Relaxed structures from a DFT study of Ti on Mo's site beside a vacancy of Te in free-standing monolayer 2H-MoTe2

They can include metastable forms and reference structures, such as a clean host or a free molecule. Learned potentials proposed many of the starting structures, and made any amorphous part.

A slab (Mo35Te71Ti, charge +2), relaxed in rev-vdW-DF2:
107
Lattice="21.2289 0 0 -10.6145 18.3848 0 0 0 20" pbc="T T F"
Te 3.503 2.047 8.127
Te 7.081 2.045 8.085
Te 10.614 2.043 8.094
Te 14.148 2.045 8.084
Te 17.726 2.047 8.127
Te -1.757 5.083 8.064
Te 1.757 5.083 8.065
Te 5.292 5.098 8.13
Te 8.845 5.106 8.077
Te 12.384 5.106 8.078
Te 15.937 5.098 8.13
Te -3.542 8.175 8.071
Te 3.542 8.175 8.071
Te 7.081 8.171 8.075
Te 10.614 8.161 8.076
Te 14.148 8.171 8.074
Te -5.309 11.238 8.088
Te -1.771 11.235 8.082
Te 1.771 11.235 8.083
Te 5.309 11.237 8.089
Te 8.853 11.229 8.089
Te 12.376 11.229 8.09
Te -7.114 14.315 8.136
Te -3.557 14.313 8.097
Te 0 14.303 8.099
Te 3.557 14.313 8.096
Te 7.114 14.314 8.136
Te 10.615 14.301 8.109
Te -8.888 17.42 8.145
Te -1.776 17.368 8.092
Te 1.776 17.368 8.092
Te 8.889 17.42 8.145
Te 0 8.115 8.151
Te -5.342 17.404 8.156
Te 5.341 17.403 8.156
Mo 7.095 0.029 9.919
Mo 14.134 0.03 9.919
Mo 5.316 3.019 9.923
Mo 15.913 3.019 9.922
Mo 8.839 3.074 9.901
Mo 12.39 3.073 9.901
Mo 0 5.989 9.933
Mo 7.091 6.141 9.896
Mo 10.614 6.123 9.893
Mo 14.139 6.141 9.895
Mo -3.477 6.153 9.902
Mo 3.478 6.153 9.903
Mo -1.806 9.197 9.9
Mo 1.806 9.196 9.901
Mo 5.311 9.179 9.894
Mo 8.853 9.183 9.895
Mo 12.376 9.182 9.895
Mo 15.918 9.179 9.894
Mo -0.001 12.245 9.899
Mo 7.084 12.231 9.907
Mo 14.145 12.232 9.907
Mo -3.537 12.261 9.901
Mo 3.538 12.261 9.901
Mo 10.614 12.263 9.919
Mo -5.32 15.327 9.926
Mo -1.779 15.328 9.906
Mo 1.779 15.327 9.906
Mo 5.319 15.326 9.926
Mo 0 18.381 9.904
Mo 3.482 0.038 9.992
Mo 17.746 0.037 9.991
Mo 1.917 3.203 9.992
Mo 19.311 3.204 9.992
Mo 8.92 15.328 9.966
Mo 12.309 15.328 9.966
Ti 10.616 17.916 10.15
Te 0 1.972 11.304
Te 10.614 2.048 11.707
Te 7.106 2.056 11.744
Te 14.124 2.056 11.744
Te 5.303 5.118 11.685
Te 8.849 5.114 11.714
Te 12.381 5.114 11.713
Te 15.926 5.118 11.684
Te 0 8.148 11.669
Te -3.551 8.188 11.727
Te 3.551 8.188 11.728
Te 7.082 8.171 11.713
Te 10.615 8.158 11.71
Te 14.147 8.171 11.713
Te -5.301 11.224 11.71
Te -1.769 11.236 11.717
Te 1.769 11.236 11.716
Te 5.301 11.224 11.711
Te 8.844 11.207 11.722
Te 12.385 11.207 11.721
Te -7.077 14.265 11.726
Te -3.538 14.296 11.724
Te 0 14.295 11.709
Te 3.538 14.296 11.725
Te 7.077 14.264 11.725
Te -5.28 17.376 11.732
Te -1.759 17.363 11.727
Te 1.759 17.363 11.726
Te 5.28 17.376 11.732
Te 3.589 2.071 11.804
Te 17.639 2.07 11.804
Te -1.802 5.157 11.818
Te 1.802 5.157 11.818
Te 10.614 14.248 11.789
Te -8.753 17.285 11.936
Te 8.753 17.286 11.935

A slab (Mo35Te71Ti, charge +1, net moment 1 μB), relaxed in rev-vdW-DF2:
107
Lattice="21.2289 0 0 -10.6145 18.3848 0 0 0 20" pbc="T T F"
Te 3.499 2.043 8.139
Te 7.078 2.044 8.097
Te 10.615 2.043 8.107
Te 14.152 2.044 8.097
Te 17.73 2.043 8.14
Te -1.754 5.075 8.084
Te 1.756 5.075 8.084
Te 5.291 5.098 8.139
Te 8.845 5.107 8.086
Te 12.386 5.107 8.087
Te 15.939 5.098 8.139
Te -3.538 8.171 8.082
Te 3.539 8.172 8.081
Te 7.079 8.173 8.082
Te 10.615 8.169 8.09
Te 14.152 8.173 8.082
Te -5.304 11.236 8.1
Te -1.767 11.229 8.091
Te 1.768 11.23 8.091
Te 5.305 11.235 8.1
Te 8.85 11.239 8.093
Te 12.38 11.239 8.094
Te -7.089 14.307 8.123
Te -3.548 14.308 8.104
Te 0 14.299 8.11
Te 3.548 14.308 8.103
Te 7.09 14.307 8.123
Te 10.615 14.323 8.147
Te -8.865 17.403 8.145
Te -1.775 17.366 8.101
Te 1.775 17.366 8.101
Te 8.866 17.404 8.146
Te 0.001 8.111 8.16
Te -5.337 17.395 8.166
Te 5.337 17.394 8.165
Mo 7.098 0.024 9.927
Mo 14.132 0.024 9.928
Mo 5.315 3.024 9.931
Mo 15.915 3.024 9.931
Mo 8.837 3.075 9.909
Mo 12.393 3.074 9.909
Mo 0.001 5.995 9.946
Mo 7.09 6.144 9.903
Mo 10.615 6.124 9.899
Mo 14.141 6.144 9.903
Mo -3.481 6.153 9.913
Mo 3.482 6.154 9.913
Mo -1.801 9.193 9.91
Mo 1.803 9.193 9.91
Mo 5.308 9.177 9.901
Mo 8.845 9.193 9.9
Mo 12.386 9.193 9.9
Mo 15.922 9.177 9.901
Mo 0 12.24 9.908
Mo 7.078 12.242 9.912
Mo 10.615 12.25 9.921
Mo 14.152 12.243 9.912
Mo -3.528 12.258 9.908
Mo 3.53 12.258 9.908
Mo -5.312 15.311 9.932
Mo -1.777 15.326 9.914
Mo 1.778 15.325 9.914
Mo 5.312 15.311 9.932
Mo 0 18.376 9.913
Mo 3.501 0.04 9.995
Mo 17.728 0.038 9.995
Mo 1.904 3.192 10.006
Mo 19.328 3.192 10.006
Mo -8.837 15.325 9.963
Mo 8.839 15.325 9.963
Ti 10.616 17.971 10.123
Te 0.002 1.977 11.351
Te 10.615 2.048 11.711
Te 7.103 2.054 11.748
Te 14.127 2.054 11.749
Te 5.305 5.118 11.693
Te 8.849 5.116 11.719
Te 12.381 5.116 11.719
Te 15.925 5.118 11.693
Te 0.001 8.147 11.682
Te -3.549 8.186 11.734
Te 3.551 8.187 11.735
Te 7.082 8.175 11.718
Te 10.615 8.168 11.707
Te 14.148 8.175 11.718
Te -5.299 11.224 11.712
Te -1.767 11.231 11.725
Te 1.768 11.232 11.725
Te 5.3 11.224 11.712
Te 8.843 11.219 11.725
Te 12.387 11.219 11.725
Te -7.058 14.261 11.746
Te -3.531 14.291 11.732
Te 0 14.292 11.714
Te 3.532 14.291 11.732
Te 7.059 14.26 11.745
Te 10.615 14.274 11.748
Te -5.281 17.367 11.734
Te -1.759 17.361 11.734
Te 1.76 17.361 11.734
Te 5.281 17.366 11.735
Te 3.589 2.063 11.812
Te 17.641 2.063 11.811
Te -1.805 5.151 11.825
Te 1.807 5.151 11.825
Te -8.755 17.279 11.919
Te 8.757 17.279 11.918

A slab (Mo35Te71Ti, net moment 2 μB), relaxed in rev-vdW-DF2:
107
Lattice="21.2289 0 0 -10.6145 18.3848 0 0 0 20" pbc="T T F"
Te -1.789 5.126 8.147
Te 1.793 5.13 8.143
Te -8.808 17.316 8.111
Te 8.808 17.315 8.11
Te 0.002 2.029 8.234
Te 3.549 2.065 8.186
Te 7.086 2.051 8.24
Te 14.144 2.05 8.24
Te 17.68 2.063 8.187
Te -3.546 8.175 8.243
Te 3.547 8.176 8.243
Te -1.77 11.236 8.249
Te 1.77 11.236 8.25
Te -7.073 14.282 8.244
Te 3.537 14.296 8.25
Te 7.072 14.281 8.243
Te 10.615 14.284 8.226
Te -5.292 17.366 8.232
Te 5.292 17.366 8.233
Te 10.615 2.047 8.269
Te 5.305 5.113 8.262
Te 8.846 5.112 8.268
Te 12.385 5.111 8.269
Te 15.926 5.111 8.263
Te 0 8.165 8.257
Te 7.08 8.173 8.263
Te 10.615 8.168 8.272
Te 14.151 8.173 8.263
Te -5.303 11.228 8.262
Te 5.304 11.229 8.262
Te 8.844 11.227 8.261
Te 12.386 11.227 8.262
Te -3.536 14.296 8.25
Te 0 14.298 8.258
Te -1.765 17.365 8.251
Te 1.765 17.364 8.252
Mo -1.761 3.135 9.935
Mo 1.762 3.143 9.934
Ti 10.611 18.233 9.886
Mo 3.512 0.019 9.99
Mo 17.718 0.019 9.991
Mo 5.298 3.048 10.042
Mo 15.932 3.046 10.043
Mo 0.003 6.039 10
Mo -3.491 6.125 10.047
Mo 3.491 6.125 10.047
Mo -5.312 15.327 10.048
Mo 5.312 15.325 10.049
Mo 8.861 15.326 10.024
Mo 12.368 15.328 10.024
Mo 7.078 0.013 10.052
Mo 14.151 0.014 10.053
Mo 8.834 3.066 10.072
Mo 12.396 3.065 10.073
Mo 7.074 6.136 10.073
Mo 10.615 6.126 10.082
Mo 14.158 6.136 10.074
Mo -5.303 9.181 10.072
Mo -1.785 9.189 10.054
Mo 1.785 9.189 10.054
Mo 5.304 9.182 10.072
Mo 8.845 9.192 10.079
Mo 12.386 9.191 10.079
Mo 0 12.247 10.063
Mo 7.074 12.25 10.067
Mo -7.072 12.25 10.067
Mo -3.533 12.256 10.066
Mo 3.534 12.257 10.066
Mo 10.614 12.262 10.062
Mo -1.774 15.323 10.063
Mo 1.774 15.322 10.063
Mo 0 18.381 10.068
Te 3.434 2.054 11.797
Te 17.795 2.052 11.799
Te -1.72 5.043 11.848
Te 5.278 5.096 11.85
Te 0 8.113 11.817
Te -8.886 17.428 11.818
Te -5.345 17.394 11.83
Te 5.345 17.394 11.831
Te 8.886 17.424 11.82
Te 7.052 2.043 11.873
Te 10.615 2.042 11.875
Te 14.178 2.042 11.875
Te 1.723 5.046 11.851
Te 8.837 5.105 11.886
Te 12.393 5.105 11.886
Te 15.953 5.094 11.85
Te -3.525 8.152 11.874
Te 3.526 8.153 11.873
Te 7.071 8.171 11.889
Te 10.615 8.171 11.89
Te 14.16 8.171 11.89
Te -5.302 11.235 11.877
Te -1.767 11.225 11.874
Te 1.767 11.225 11.873
Te 5.303 11.235 11.877
Te 8.847 11.244 11.881
Te 12.383 11.244 11.88
Te -7.096 14.321 11.852
Te -3.55 14.308 11.869
Te 0 14.298 11.868
Te 3.55 14.308 11.87
Te 7.096 14.32 11.853
Te 10.614 14.326 11.852
Te -1.78 17.367 11.872
Te 1.78 17.367 11.871

A slab (Mo35Te71Ti, charge -1, net moment 1 μB), relaxed in rev-vdW-DF2:
107
Lattice="21.2289 0 0 -10.6145 18.3848 0 0 0 20" pbc="T T F"
Te 7.047 2.042 8.142
Te 10.615 2.041 8.143
Te 14.182 2.042 8.142
Te 8.836 5.107 8.125
Te 12.393 5.107 8.125
Te -3.521 8.15 8.138
Te 3.521 8.15 8.137
Te 7.068 8.173 8.122
Te 10.614 8.179 8.129
Te 14.161 8.173 8.122
Te -5.298 11.233 8.141
Te -1.763 11.22 8.137
Te 1.763 11.22 8.137
Te 5.298 11.233 8.141
Te 8.844 11.254 8.127
Te 12.385 11.254 8.127
Te -7.07 14.311 8.132
Te -3.541 14.304 8.14
Te 0 14.295 8.147
Te 3.541 14.304 8.14
Te 7.07 14.312 8.132
Te -1.779 17.365 8.137
Te 1.779 17.365 8.137
Te 3.434 2.054 8.203
Te 17.796 2.054 8.203
Te -1.722 5.034 8.176
Te 1.721 5.034 8.176
Te 5.277 5.097 8.164
Te 15.953 5.096 8.166
Te 0 8.11 8.195
Te 10.614 14.355 8.197
Te -8.871 17.42 8.192
Te -5.348 17.39 8.192
Te 5.348 17.389 8.192
Te 8.871 17.419 8.193
Mo 8.831 3.07 9.939
Mo 12.398 3.07 9.939
Mo 7.076 6.139 9.938
Mo 10.614 6.126 9.93
Mo 14.153 6.139 9.939
Mo -5.298 9.177 9.94
Mo 5.298 9.177 9.939
Mo 8.834 9.202 9.931
Mo 12.394 9.202 9.931
Mo 0 12.241 9.949
Mo -7.069 12.263 9.942
Mo -3.522 12.256 9.945
Mo 3.522 12.255 9.945
Mo 7.069 12.263 9.942
Mo 10.615 12.252 9.944
Mo -1.773 15.323 9.948
Mo 1.773 15.323 9.948
Mo 0 18.373 9.944
Mo 3.518 0.047 10.02
Mo 7.088 0.008 9.959
Mo 14.141 0.008 9.959
Mo 17.711 0.047 10.02
Mo 5.29 3.049 9.97
Mo 15.94 3.048 9.97
Mo 0 6.047 10.014
Mo -3.493 6.131 9.967
Mo 3.494 6.131 9.966
Mo -1.783 9.188 9.959
Mo 1.782 9.188 9.959
Mo -8.776 15.327 9.979
Mo -5.308 15.302 9.961
Mo 5.308 15.302 9.961
Mo 8.776 15.326 9.979
Mo -1.761 3.113 10.08
Mo 1.76 3.112 10.079
Ti 10.615 18.26 10.101
Te 10.615 2.047 11.736
Te 5.305 5.114 11.747
Te 8.845 5.114 11.743
Te 12.384 5.114 11.744
Te 15.924 5.113 11.748
Te 7.078 8.177 11.748
Te 10.614 8.178 11.729
Te 14.151 8.177 11.748
Te -5.301 11.229 11.742
Te 5.301 11.229 11.741
Te 8.843 11.239 11.748
Te 12.386 11.239 11.748
Te 0 14.295 11.75
Te 10.615 14.316 11.733
Te 0 2.018 11.783
Te 7.081 2.049 11.767
Te 14.148 2.049 11.768
Te 3.549 2.065 11.836
Te 17.68 2.065 11.837
Te -3.543 8.175 11.771
Te 0 8.163 11.758
Te 3.543 8.175 11.771
Te -1.767 11.233 11.764
Te 1.767 11.232 11.764
Te -7.052 14.275 11.787
Te -3.529 14.293 11.762
Te 3.529 14.293 11.762
Te 7.052 14.275 11.787
Te -5.296 17.361 11.766
Te -1.764 17.362 11.763
Te 1.764 17.362 11.763
Te 5.296 17.361 11.766
Te -1.791 5.117 11.858
Te 1.792 5.117 11.856
Te -8.807 17.314 11.878
Te 8.807 17.314 11.878

A slab (Mo35Te71Ti, charge -2), relaxed in rev-vdW-DF2:
107
Lattice="21.2289 0 0 -10.6145 18.3848 0 0 0 20" pbc="T T F"
Te 8.828 5.099 8.05
Te 12.4 5.099 8.05
Te 10.614 8.173 8.046
Te 7.019 2.039 8.072
Te 10.614 2.038 8.057
Te 14.21 2.039 8.072
Te -1.686 5.008 8.135
Te 1.686 5.008 8.136
Te 5.261 5.09 8.078
Te 15.968 5.09 8.078
Te -3.508 8.137 8.078
Te 0 8.12 8.115
Te 3.508 8.137 8.078
Te 7.059 8.166 8.051
Te 14.17 8.167 8.051
Te -5.296 11.233 8.06
Te -1.763 11.222 8.07
Te 1.763 11.222 8.071
Te 5.296 11.233 8.06
Te 8.84 11.251 8.054
Te 12.389 11.251 8.055
Te -7.081 14.322 8.064
Te -3.547 14.309 8.069
Te 0 14.298 8.066
Te 3.547 14.309 8.069
Te 7.081 14.322 8.063
Te 10.615 14.339 8.09
Te -8.904 17.444 8.148
Te -5.36 17.392 8.098
Te -1.785 17.366 8.062
Te 1.785 17.366 8.062
Te 5.36 17.392 8.098
Te 8.904 17.444 8.148
Te 3.358 2.059 8.166
Te 17.871 2.059 8.166
Mo 10.614 6.123 9.847
Mo 3.528 0.024 9.945
Mo 17.701 0.024 9.945
Mo 5.269 3.067 9.898
Mo 8.829 3.057 9.856
Mo 12.4 3.057 9.856
Mo 15.96 3.067 9.898
Mo -3.508 6.113 9.904
Mo 3.508 6.113 9.904
Mo 7.06 6.125 9.861
Mo 14.169 6.125 9.861
Mo -5.292 9.184 9.865
Mo -1.766 9.19 9.892
Mo 1.766 9.19 9.892
Mo 5.292 9.184 9.865
Mo 8.837 9.192 9.851
Mo 12.391 9.192 9.851
Mo -7.061 12.262 9.865
Mo -3.53 12.256 9.87
Mo 0 12.255 9.876
Mo 3.53 12.257 9.87
Mo 7.061 12.262 9.865
Mo 10.614 12.258 9.864
Mo -8.817 15.306 9.901
Mo -5.312 15.324 9.883
Mo -1.769 15.323 9.871
Mo 1.769 15.323 9.871
Mo 5.312 15.324 9.883
Mo 8.817 15.306 9.901
Mo -3.546 18.381 9.88
Mo 0 18.378 9.862
Mo 3.546 18.381 9.88
Ti 0 0.118 10.028
Mo -1.613 3.062 10.031
Mo 1.613 3.062 10.031
Mo 0 6.101 9.963
Te 7.065 2.045 11.679
Te 10.614 2.044 11.657
Te 14.165 2.045 11.679
Te 3.501 2.069 11.737
Te 17.728 2.07 11.737
Te 5.302 5.108 11.689
Te 8.842 5.104 11.656
Te 12.387 5.104 11.656
Te 15.927 5.108 11.689
Te -3.539 8.169 11.693
Te 0 8.186 11.718
Te 3.539 8.169 11.693
Te 7.074 8.17 11.664
Te 10.614 8.17 11.651
Te 14.155 8.17 11.664
Te -5.302 11.231 11.671
Te -1.769 11.242 11.688
Te 1.769 11.242 11.688
Te 5.302 11.231 11.671
Te 8.842 11.235 11.663
Te 12.387 11.235 11.663
Te -7.064 14.287 11.7
Te -3.536 14.3 11.679
Te 0 14.303 11.678
Te 3.536 14.301 11.679
Te 7.064 14.287 11.7
Te 10.614 14.301 11.681
Te -5.304 17.363 11.706
Te -1.768 17.366 11.679
Te 1.768 17.366 11.679
Te 5.305 17.363 11.707
Te -1.777 5.098 11.775
Te 1.777 5.098 11.775
Te -8.849 17.341 11.762
Te 8.849 17.341 11.762
Te 0 2.048 11.954
